Relaxed structures from a DFT study of a vacancy of In in InGaAs2 (P-4m2)

They can include metastable forms and reference structures, such as a clean host or a free molecule. Learned potentials proposed many of the starting structures, and made any amorphous part.

A periodic cell (As128Ga64In63, charge -1, net moment 2 μB), relaxed in r2SCAN:
255
Lattice="-16.6121 0 11.8449 16.6121 0 11.8449 0 16.6121 -11.8449" pbc="T T T"
As 0.007 14.537 -10.243
Ga -2.074 14.534 -8.881
Ga 2.088 14.543 -8.881
In -4.162 12.463 -5.919
In -0.001 12.46 -5.922
As 0.018 6.225 -4.316
As -4.157 10.382 -4.323
As 0.003 10.379 -4.326
As 4.164 10.374 -4.322
As -8.307 14.545 -4.329
As -4.165 14.546 -4.322
As -0.003 14.54 -4.325
As 4.156 14.537 -4.323
As 8.306 14.529 -4.313
Ga -2.058 6.233 -2.95
Ga -6.23 10.399 -2.952
Ga -2.075 10.385 -2.963
Ga 2.084 10.372 -2.962
Ga -2.084 14.547 -2.962
Ga 2.074 14.533 -2.962
Ga 6.229 14.52 -2.953
Ga 10.382 14.52 -2.952
Ga -10.371 14.572 -2.947
Ga -6.242 14.572 -2.948
As -2.063 8.313 -1.592
As 2.098 8.298 -1.597
As 6.231 12.435 -1.595
As -6.232 12.484 -1.595
As -2.078 12.466 -1.601
As 2.077 12.453 -1.601
As 2.062 16.607 -1.593
As 6.225 16.599 -1.59
As 10.386 16.599 -1.59
In -4.121 4.154 -0.001
In 0.08 4.153 -0.004
In -8.307 8.34 0.005
In -4.144 8.316 0.001
In 0.02 8.306 0
In 4.184 8.274 0.002
In 4.153 12.439 0.002
In 8.306 12.374 0.008
In -12.459 12.48 0.002
In -8.307 12.545 0.008
In -4.154 12.48 0.002
In -0.001 12.459 0
In 4.143 16.603 0.001
In 8.306 16.58 0.004
In 12.468 16.603 0.001
As -4.141 2.073 1.592
As 0.025 2.078 1.598
As 4.201 2.101 1.606
As -8.307 6.245 1.59
As -4.141 6.234 1.592
As 0.025 6.228 1.598
As 4.202 6.205 1.607
As 8.306 10.259 1.579
As -12.465 10.397 1.595
As -8.307 10.436 1.589
As -4.148 10.397 1.595
As 0.007 10.382 1.602
As 4.162 10.362 1.598
As 12.45 10.362 1.599
As -0.008 14.537 1.602
As 4.147 14.522 1.595
As 8.305 14.483 1.589
As 12.464 14.522 1.595
As -12.451 14.557 1.598
As -4.163 14.557 1.598
As -8.306 14.66 1.579
Ga 6.312 6.193 2.948
Ga 10.299 6.193 2.947
Ga -2.061 2.077 2.954
Ga 2.112 2.088 2.951
Ga -6.225 6.233 2.95
Ga -2.061 6.23 2.954
Ga 2.113 6.219 2.951
Ga -14.539 10.385 2.964
Ga -10.385 10.401 2.953
Ga -6.228 10.402 2.952
Ga -2.074 10.384 2.963
Ga 2.088 10.377 2.964
Ga 6.243 10.351 2.961
Ga 10.368 10.351 2.962
Ga 14.523 10.377 2.963
Ga -2.089 14.542 2.963
Ga 2.073 14.534 2.963
Ga 6.228 14.517 2.953
Ga 10.384 14.517 2.952
Ga -10.369 14.568 2.961
Ga -6.244 14.568 2.961
As -2.077 0.004 4.324
As 2.086 0.01 4.324
As -6.229 4.154 4.306
As -2.07 4.154 4.314
As 2.085 4.154 4.331
As -10.387 8.317 4.304
As -6.227 8.318 4.304
As -2.077 8.303 4.324
As 2.086 8.297 4.324
As 6.244 8.281 4.324
As 10.367 8.281 4.324
As 6.234 12.442 4.317
As 10.377 12.442 4.318
As -14.532 12.462 4.327
As -10.378 12.477 4.317
As -6.235 12.477 4.317
As -2.081 12.462 4.327
As 2.08 12.457 4.327
As 14.531 12.457 4.327
As 6.226 16.602 4.304
As 10.386 16.601 4.303
As 6.215 4.154 4.368
In -4.163 0.011 5.923
In 0.003 0.008 5.921
In 4.166 0.01 5.922
In 8.306 0 5.936
In -8.306 4.154 5.911
In -4.151 4.153 5.91
In 0.001 4.153 5.922
In 8.306 4.153 5.938
In -12.45 8.296 5.924
In -8.307 8.31 5.898
In -4.163 8.296 5.924
In 0.003 8.299 5.922
In 4.165 8.297 5.922
In 8.306 8.308 5.936
In 12.446 8.297 5.922
In -12.451 12.457 5.925
In -8.307 12.457 5.925
In -4.162 12.457 5.925
In 0 12.46 5.923
In 4.161 12.463 5.925
In 8.306 12.462 5.925
In 8.306 16.609 5.898
In 4.146 4.154 5.952
In 12.465 4.154 5.952
As -12.435 2.09 7.519
As -8.307 2.064 7.482
As -4.179 2.09 7.52
As -0.018 2.082 7.529
As 4.142 2.072 7.544
As 8.306 2.075 7.542
As 12.47 2.072 7.544
As -12.434 6.216 7.52
As -8.306 6.243 7.482
As -4.178 6.216 7.52
As -0.018 6.225 7.529
As 4.142 6.235 7.544
As 8.306 6.232 7.542
As 12.47 6.235 7.544
As -8.307 10.374 7.516
As -4.165 10.374 7.523
As -0.004 10.38 7.519
As 4.156 10.382 7.522
As 8.306 10.39 7.531
As -4.157 14.537 7.522
As 0.003 14.54 7.519
As 4.164 14.546 7.523
Ga -14.503 2.09 8.884
Ga -2.11 2.09 8.884
Ga 2.057 2.074 8.894
Ga 6.226 2.071 8.898
Ga 10.385 2.071 8.898
Ga -10.349 2.161 8.899
Ga -6.265 2.161 8.899
Ga -10.348 6.147 8.9
Ga -6.265 6.146 8.899
Ga -14.503 6.217 8.884
Ga -2.11 6.217 8.884
Ga 2.057 6.233 8.894
Ga 6.226 6.236 8.898
Ga 10.385 6.235 8.898
Ga -10.371 10.347 8.898
Ga -6.242 10.346 8.898
Ga -2.085 10.372 8.883
Ga 2.074 10.385 8.882
Ga 6.229 10.399 8.892
Ga -2.075 14.533 8.882
Ga 2.084 14.547 8.883
As -6.253 0.05 10.24
As -2.099 0.009 10.248
As -10.36 0.051 10.24
As -10.36 8.257 10.241
As -6.253 8.256 10.241
As -2.099 8.298 10.248
As -6.232 12.434 10.25
As -2.078 12.453 10.244
As 2.077 12.466 10.244
As 6.231 12.484 10.249
As -14.42 4.153 10.265
As -10.041 4.153 10.325
As -6.572 4.154 10.325
As -2.193 4.153 10.265
As 2.025 4.153 10.257
As 6.215 4.153 10.258
As 10.396 4.153 10.258
As 14.586 4.153 10.257
As 2.062 8.313 10.253
As 6.225 8.32 10.255
As 10.386 8.319 10.255
As -2.063 16.606 10.252
In -16.591 0.001 11.844
In -12.428 0.032 11.846
In -4.185 0.033 11.846
In -0.022 0.001 11.844
In -12.24 4.153 11.809
In -4.373 4.153 11.81
In -0.081 4.154 11.841
In 4.12 4.154 11.844
In 8.305 4.154 11.847
In -4.185 8.275 11.847
In -0.022 8.306 11.845
In 4.143 8.316 11.846
In -4.154 12.439 11.847
In -0.001 12.46 11.845
In -8.306 0.232 11.878
In -8.307 8.074 11.88
As -0.026 2.078 13.442
As 4.14 2.073 13.437
As 8.306 2.062 13.434
As -8.307 2.426 13.371
As -8.307 5.878 13.369
As -0.026 6.229 13.442
As 4.14 6.234 13.437
As -0.008 10.383 13.447
As -4.202 2.101 13.452
As -4.202 6.206 13.452
Ga -10.302 2.115 14.793
Ga -6.312 2.115 14.793
Ga -2.113 2.087 14.796
Ga 2.06 2.077 14.798
Ga 6.224 2.074 14.795
Ga 10.388 2.074 14.795
Ga -2.113 6.219 14.796
Ga 2.06 6.23 14.799
Ga 6.223 6.233 14.795
As -10.368 0.026 16.169
As -6.245 0.026 16.169
As -2.087 0.01 16.169
As 2.076 0.004 16.169
As -6.216 4.154 16.213
As -2.086 4.153 16.176
As 2.068 4.154 16.159
As 6.228 4.153 16.151
As -2.087 8.297 16.169
As 2.076 8.303 16.169
In -4.166 0.01 17.767
In -0.004 0.008 17.766
In 4.162 0.011 17.768
In -0.003 4.154 17.767
In 4.15 4.154 17.754
In -0.004 8.298 17.766
As 0.017 2.082 19.374
Ga -2.058 2.074 20.739
As 2.098 0.009 22.093

A periodic cell (As128Ga64In63, charge -1, net moment 2 μB), relaxed in HSE06:
255
Lattice="-16.6389 0 11.8529 16.6389 0 11.8529 0 16.6389 -11.8529" pbc="T T T"
As 0.013 14.554 -10.265
In -0.01 12.489 -5.926
In 4.162 12.487 -5.928
As -4.16 14.543 -4.377
As -0.004 6.239 -4.331
As -4.16 10.406 -4.338
As -0.011 10.408 -4.33
As 4.157 10.402 -4.333
As -8.295 14.572 -4.333
As -0.026 14.572 -4.333
As 4.141 14.563 -4.323
As 8.308 14.554 -4.309
Ga 2.081 6.241 -2.964
Ga -2.081 6.255 -2.954
Ga -6.228 10.434 -2.951
Ga -2.092 10.434 -2.951
Ga 2.072 10.409 -2.964
Ga 6.237 10.395 -2.964
Ga -10.367 14.571 -2.962
Ga -6.202 14.634 -2.956
Ga -2.119 14.633 -2.956
Ga 2.046 14.571 -2.962
Ga 6.22 14.556 -2.953
Ga 10.396 14.552 -2.95
As -2.082 8.344 -1.592
As 2.079 8.325 -1.597
As -6.217 12.528 -1.601
As -2.103 12.528 -1.601
As 2.058 12.487 -1.593
As 6.225 12.472 -1.59
In -4.16 4.191 0.004
In 0.009 4.168 0.001
In -8.32 8.339 0.001
In -0.001 8.339 0.001
In 4.159 8.318 0.001
In -4.16 8.403 0.007
In -12.459 12.479 0
In -8.29 12.508 0.001
In -0.031 12.508 0.001
In 4.139 12.479 0
In 8.31 12.469 0.001
In -4.16 12.708 0.033
As -4.16 14.906 1.535
As -4.16 2.093 1.585
As 0.013 2.082 1.588
As 4.185 2.077 1.593
As 4.166 6.238 1.598
As 8.328 6.218 1.595
As -8.326 6.252 1.591
As -4.16 6.291 1.585
As 0.005 6.252 1.591
As 12.479 10.346 1.585
As -12.473 10.399 1.598
As -8.311 10.419 1.595
As -0.009 10.419 1.595
As 4.152 10.399 1.598
As 8.313 10.385 1.591
As -4.16 10.523 1.576
As 12.479 14.544 1.585
As -12.454 14.56 1.593
As -8.27 14.581 1.602
As -0.05 14.581 1.602
As 4.134 14.56 1.593
As 8.306 14.554 1.588
Ga -2.075 2.082 2.951
Ga 2.096 2.078 2.956
Ga -10.403 6.24 2.965
Ga 2.082 6.24 2.965
Ga 6.25 6.231 2.966
Ga -6.242 6.258 2.954
Ga -2.078 6.258 2.954
Ga -14.557 10.397 2.965
Ga -10.389 10.405 2.966
Ga -6.227 10.431 2.963
Ga -2.094 10.431 2.963
Ga 2.068 10.405 2.966
Ga 6.236 10.397 2.965
Ga 10.397 10.379 2.954
Ga -14.543 14.559 2.955
Ga -10.364 14.57 2.952
Ga -6.165 14.596 2.957
Ga -2.155 14.596 2.957
Ga 2.044 14.57 2.952
Ga 6.223 14.559 2.955
Ga 10.393 14.555 2.951
Ga 14.564 14.555 2.951
As -2.078 -0.001 4.312
As 2.086 -0.001 4.323
As 6.249 4.148 4.331
As -6.245 4.17 4.31
As -2.076 4.17 4.31
As 2.079 4.155 4.332
As -10.396 8.321 4.335
As -6.235 8.337 4.324
As -2.086 8.337 4.324
As 2.075 8.321 4.335
As 6.243 8.316 4.335
As 10.404 8.3 4.324
As -14.559 12.481 4.332
As -10.39 12.489 4.331
As -6.226 12.503 4.334
As -2.094 12.503 4.334
As 2.07 12.489 4.331
As 6.239 12.481 4.332
As 10.394 12.467 4.31
As 14.563 12.467 4.31
In -4.16 -0.001 5.91
In 0 -0.001 5.914
In 4.161 -0.001 5.925
In -8.311 4.148 5.927
In -0.009 4.148 5.927
In 8.33 4.15 5.927
In -4.16 4.165 5.898
In 4.162 4.15 5.925
In 12.479 4.16 5.94
In -12.48 8.318 5.927
In -8.311 8.315 5.929
In -4.16 8.317 5.929
In -0.009 8.315 5.929
In 4.159 8.318 5.927
In 8.328 8.321 5.929
In 12.479 8.32 5.929
In 16.63 8.321 5.929
In -8.309 12.487 5.927
In -4.16 12.477 5.94
In -0.011 12.487 5.927
In 4.156 12.487 5.925
In 8.328 12.489 5.927
In 12.479 12.472 5.898
In 8.313 -0.001 5.956
As -12.461 2.074 7.53
As -8.295 2.065 7.52
As -4.16 2.093 7.476
As -0.026 2.065 7.52
As 4.141 2.074 7.53
As 8.307 2.083 7.544
As 12.479 2.081 7.542
As -12.477 6.235 7.52
As -8.309 6.229 7.523
As -4.16 6.23 7.515
As -0.012 6.229 7.523
As 4.157 6.235 7.52
As 8.322 6.239 7.522
As 12.479 6.245 7.531
As -8.317 10.398 7.522
As -4.16 10.392 7.531
As -0.004 10.398 7.522
As 4.162 10.402 7.52
As 8.33 10.408 7.523
As -4.16 14.556 7.542
As 0.011 14.554 7.544
As 4.178 14.563 7.53
Ga -6.202 2.003 8.898
Ga -2.119 2.004 8.898
Ga -14.54 2.081 8.9
Ga -10.367 2.065 8.891
Ga 2.046 2.065 8.891
Ga 6.22 2.081 8.9
Ga 10.396 2.084 8.903
Ga 14.562 2.084 8.903
Ga -10.393 6.227 8.889
Ga -6.228 6.202 8.902
Ga -2.093 6.203 8.902
Ga 2.072 6.227 8.888
Ga 6.237 6.241 8.889
Ga 10.399 6.255 8.898
Ga -6.24 10.382 8.898
Ga -2.081 10.382 8.898
Ga 2.081 10.395 8.889
Ga 6.246 10.409 8.888
Ga -2.077 14.552 8.903
Ga 2.099 14.556 8.9
As -10.275 -0.001 10.278
As -5.89 -0.001 10.32
As -2.43 -0.001 10.32
As 1.955 -0.001 10.278
As 6.187 -0.001 10.269
As 10.385 -0.001 10.269
As -10.379 4.15 10.26
As -6.217 4.109 10.252
As -2.104 4.109 10.252
As 2.058 4.15 10.26
As -14.546 4.164 10.263
As 6.225 4.164 10.263
As 10.395 4.172 10.266
As 14.562 4.172 10.266
As -10.399 8.311 10.256
As -6.238 8.293 10.261
As -2.082 8.293 10.261
As 2.079 8.311 10.256
As 6.24 8.325 10.256
As 10.401 8.344 10.261
As -6.244 12.465 10.266
As -2.077 12.465 10.266
As 2.093 12.472 10.263
As 6.26 12.487 10.259
In -12.395 -0.001 11.847
In -8.089 -0.001 11.821
In -0.231 -0.001 11.821
In 4.075 -0.001 11.847
In -16.607 -0.001 11.85
In 8.286 -0.001 11.85
In 12.479 -0.001 11.854
In -4.16 3.927 11.887
In -8.289 4.128 11.854
In -0.031 4.128 11.854
In -12.459 4.158 11.853
In 4.139 4.158 11.853
In 8.31 4.168 11.853
In -4.16 8.233 11.86
In -8.319 8.298 11.854
In -0.001 8.298 11.854
In 4.159 8.318 11.854
In -4.16 12.445 11.857
In 0.009 12.469 11.853
As -4.16 1.727 13.386
As 4.134 2.077 13.446
As 8.306 2.082 13.441
As -4.16 6.114 13.429
As -0.009 6.218 13.448
As 0.005 10.385 13.444
As -8.27 2.056 13.455
As -0.051 2.056 13.455
As 4.152 6.238 13.451
Ga -6.164 2.041 14.809
Ga -2.157 2.041 14.809
Ga -10.364 2.067 14.805
Ga 2.043 2.067 14.805
Ga 6.223 2.078 14.808
Ga 10.393 2.082 14.804
Ga -6.227 6.206 14.816
Ga -2.094 6.206 14.816
Ga 2.068 6.231 14.819
Ga -2.078 10.379 14.807
As -10.392 -0.001 16.192
As -6.254 -0.001 16.231
As -2.066 -0.001 16.231
As 2.071 -0.001 16.192
As 6.233 -0.001 16.176
As 10.397 -0.001 16.165
As -6.226 4.133 16.187
As -2.094 4.133 16.187
As 2.07 4.148 16.184
As 6.239 4.155 16.185
As -2.086 8.3 16.177
As 2.075 8.316 16.187
In -4.16 -0.001 17.797
In 0.006 -0.001 17.809
In 4.158 -0.001 17.778
In 8.318 -0.001 17.766
In -0.011 4.15 17.78
In 4.156 4.15 17.778
As 0.011 2.083 19.397
As -2.066 -0.001 22.122
As 2.132 -0.001 22.122

A periodic cell (As128Ga64In63, charge -2, net moment 1 μB), relaxed in r2SCAN:
255
Lattice="-16.6121 0 11.8449 16.6121 0 11.8449 0 16.6121 -11.8449" pbc="T T T"
As 0 14.884 -10.33
Ga -2.007 14.578 -8.923
Ga 2.006 14.578 -8.923
In -4.139 12.467 -5.933
In -0.001 12.458 -5.926
In 4.138 12.466 -5.932
As -0.001 6.213 -4.324
As -4.149 10.384 -4.327
As -0.001 10.378 -4.322
As 4.147 10.384 -4.327
As -8.308 14.537 -4.324
As -4.156 14.531 -4.312
As -0.001 14.534 -4.318
As 4.155 14.531 -4.312
As 8.306 14.537 -4.324
Ga -2.075 10.367 -2.955
Ga 2.073 10.367 -2.955
Ga 6.228 10.381 -2.964
Ga -6.236 14.534 -2.958
Ga -2.075 14.53 -2.956
Ga 2.073 14.53 -2.956
Ga 6.234 14.534 -2.958
As -2.074 8.282 -1.598
As 2.073 8.282 -1.598
As -2.078 12.448 -1.593
As 2.077 12.448 -1.593
As -6.238 12.455 -1.595
As 6.237 12.455 -1.595
In -0.001 3.92 0.018
In -4.123 4.116 0.004
In 4.121 4.115 0.004
In -0.001 8.226 0.008
In -4.15 8.29 0.002
In 4.149 8.29 0.002
In 8.305 8.306 -0.003
In -0.001 12.431 0.007
In -12.491 12.496 0.004
In -8.326 12.461 -0.004
In -4.159 12.453 0.002
In 4.158 12.453 0.002
In 8.325 12.461 -0.004
In 12.489 12.496 0.004
As -0.001 1.73 1.515
As -4.124 2.033 1.588
As 4.122 2.033 1.589
As -0.001 6.106 1.572
As -8.3 6.229 1.598
As -4.146 6.211 1.595
As 4.144 6.21 1.595
As 8.299 6.229 1.598
As -0.001 10.335 1.592
As -12.468 10.401 1.595
As -8.314 10.383 1.598
As -4.155 10.373 1.598
As 4.154 10.373 1.598
As 8.312 10.383 1.599
As 12.466 10.401 1.595
As -8.325 14.537 1.596
As -4.161 14.533 1.597
As -0.001 14.523 1.597
As 4.159 14.533 1.597
As 8.323 14.537 1.596
As -12.49 14.579 1.588
As 12.489 14.579 1.589
Ga -2.008 2.034 2.923
Ga 2.006 2.033 2.923
Ga -6.193 2.067 2.942
Ga 6.191 2.067 2.941
Ga -10.421 14.545 2.942
Ga 10.42 14.545 2.942
Ga -10.38 6.229 2.962
Ga -6.218 6.225 2.961
Ga -2.063 6.199 2.956
Ga 2.061 6.199 2.956
Ga 6.217 6.225 2.961
Ga 10.378 6.229 2.962
Ga -14.551 10.413 2.956
Ga -10.396 10.387 2.961
Ga -6.234 10.383 2.962
Ga -2.076 10.373 2.963
Ga 2.074 10.373 2.963
Ga 6.232 10.383 2.962
Ga 10.394 10.387 2.961
Ga 14.549 10.413 2.956
Ga -6.246 14.536 2.954
Ga -2.081 14.536 2.963
Ga 2.08 14.537 2.963
Ga 6.244 14.536 2.954
As -6.222 4.145 4.318
As -2.066 4.124 4.309
As 2.064 4.124 4.309
As 6.22 4.145 4.318
As -10.387 8.307 4.326
As -6.226 8.305 4.326
As -2.071 8.29 4.317
As 2.069 8.29 4.317
As 6.225 8.305 4.326
As 10.386 8.307 4.326
As -14.548 12.488 4.309
As -10.392 12.466 4.318
As -6.23 12.46 4.323
As -2.074 12.454 4.321
As 2.072 12.454 4.321
As 6.228 12.461 4.323
As 10.39 12.466 4.318
As 14.546 12.488 4.309
As -2.093 0 4.353
As 2.091 0 4.353
In -4.157 0 5.938
In -0.001 0 5.92
In 4.155 0 5.937
In 8.3 0 5.917
In -8.3 4.148 5.917
In -4.14 4.145 5.913
In 4.138 4.145 5.912
In 8.298 4.148 5.917
In -0.001 4.153 5.919
In -12.469 8.3 5.925
In -8.307 8.306 5.923
In -4.145 8.312 5.925
In -0.001 8.317 5.929
In 4.143 8.312 5.925
In 8.305 8.306 5.923
In 12.467 8.3 5.925
In 16.611 8.295 5.929
In -8.314 12.464 5.917
In -4.149 12.477 5.928
In -0.001 12.492 5.936
In 4.148 12.477 5.929
In 8.312 12.464 5.917
As -12.473 2.064 7.525
As -8.308 2.075 7.521
As -4.156 2.081 7.533
As -0.001 2.078 7.527
As 4.155 2.081 7.533
As 8.306 2.075 7.521
As 12.471 2.064 7.525
As -12.471 6.219 7.523
As -8.309 6.226 7.52
As -4.149 6.228 7.518
As -0.001 6.233 7.523
As 4.147 6.228 7.518
As 8.307 6.226 7.52
As 12.469 6.219 7.523
As -8.305 10.386 7.52
As -4.143 10.393 7.523
As -0.001 10.399 7.521
As 4.141 10.393 7.523
As 8.303 10.386 7.52
As -4.141 14.547 7.525
As -0.001 14.544 7.539
As 4.139 14.548 7.525
Ga -10.396 2.06 8.875
Ga -6.236 2.078 8.887
Ga -2.075 2.082 8.889
Ga 2.073 2.082 8.889
Ga 6.234 2.078 8.887
Ga 10.395 2.059 8.875
Ga -14.547 6.183 8.903
Ga -10.391 6.216 8.884
Ga -6.23 6.231 8.881
Ga -2.075 6.245 8.89
Ga 2.073 6.245 8.89
Ga 6.228 6.231 8.881
Ga 10.39 6.216 8.884
Ga 14.545 6.183 8.903
Ga -6.223 10.396 8.884
Ga -2.067 10.429 8.903
Ga 2.065 10.429 8.903
Ga 6.221 10.396 8.884
Ga 10.383 10.381 8.881
Ga -6.218 14.552 8.875
Ga 6.216 14.552 8.875
Ga -2.078 14.68 8.943
Ga 2.075 14.68 8.943
As -14.551 4.09 10.236
As -10.403 4.141 10.246
As 10.401 4.141 10.246
As 14.549 4.09 10.236
As -10.387 8.301 10.243
As -6.227 8.311 10.243
As -2.074 8.33 10.247
As 2.073 8.33 10.247
As 6.226 8.311 10.243
As 10.385 8.301 10.243
As -6.211 12.47 10.246
As -2.063 12.522 10.236
As 2.061 12.522 10.236
As 6.21 12.47 10.246
As -10.434 0 10.255
As -6.251 0 10.251
As -2.082 0 10.252
As 2.08 0 10.252
As 6.249 0 10.252
As 10.432 0 10.255
As -6.239 4.157 10.25
As -2.078 4.164 10.252
As 2.077 4.164 10.252
As 6.237 4.157 10.25
In -12.631 0 11.738
In 12.629 -0.001 11.738
In -8.35 0 11.836
In -4.168 0 11.843
In -0.001 0 11.849
In 4.167 0 11.843
In 8.348 0 11.836
In -8.326 4.151 11.841
In -4.16 4.159 11.847
In 4.158 4.159 11.847
In 8.324 4.151 11.841
In -4.15 8.322 11.847
In 4.149 8.322 11.847
In 8.305 8.306 11.842
In -0.001 4.18 11.852
In -0.001 8.386 11.852
In -0.001 12.692 11.864
As -8.325 2.075 13.441
As -4.161 2.078 13.442
As -0.001 2.088 13.441
As 4.159 2.078 13.442
As 8.323 2.075 13.441
As -4.155 6.239 13.443
As 4.154 6.239 13.443
As -0.001 6.277 13.437
As -0.001 10.506 13.416
Ga -6.246 2.076 14.799
Ga -2.081 2.075 14.808
Ga 2.08 2.075 14.808
Ga 6.244 2.076 14.799
Ga -2.076 6.239 14.807
Ga 2.074 6.239 14.808
As -10.39 0 16.169
As -6.236 0 16.159
As -2.074 0 16.168
As 2.073 0 16.169
As 6.234 0 16.159
As 10.388 0 16.169
As -6.23 4.151 16.168
As -2.074 4.158 16.166
As 2.072 4.158 16.166
As 6.228 4.152 16.168
As -2.071 8.322 16.162
As 2.069 8.322 16.162
In -4.162 0 17.764
In -0.001 0 17.789
In 4.16 0 17.764
In 8.311 0 17.762
In -4.149 4.135 17.773
In -0.001 4.12 17.78
In 4.148 4.135 17.773
As -0.001 2.068 19.384
Ga -2.077 1.932 20.787
Ga 2.076 1.932 20.787
As -1.742 0 22.263
As 1.74 0 22.263
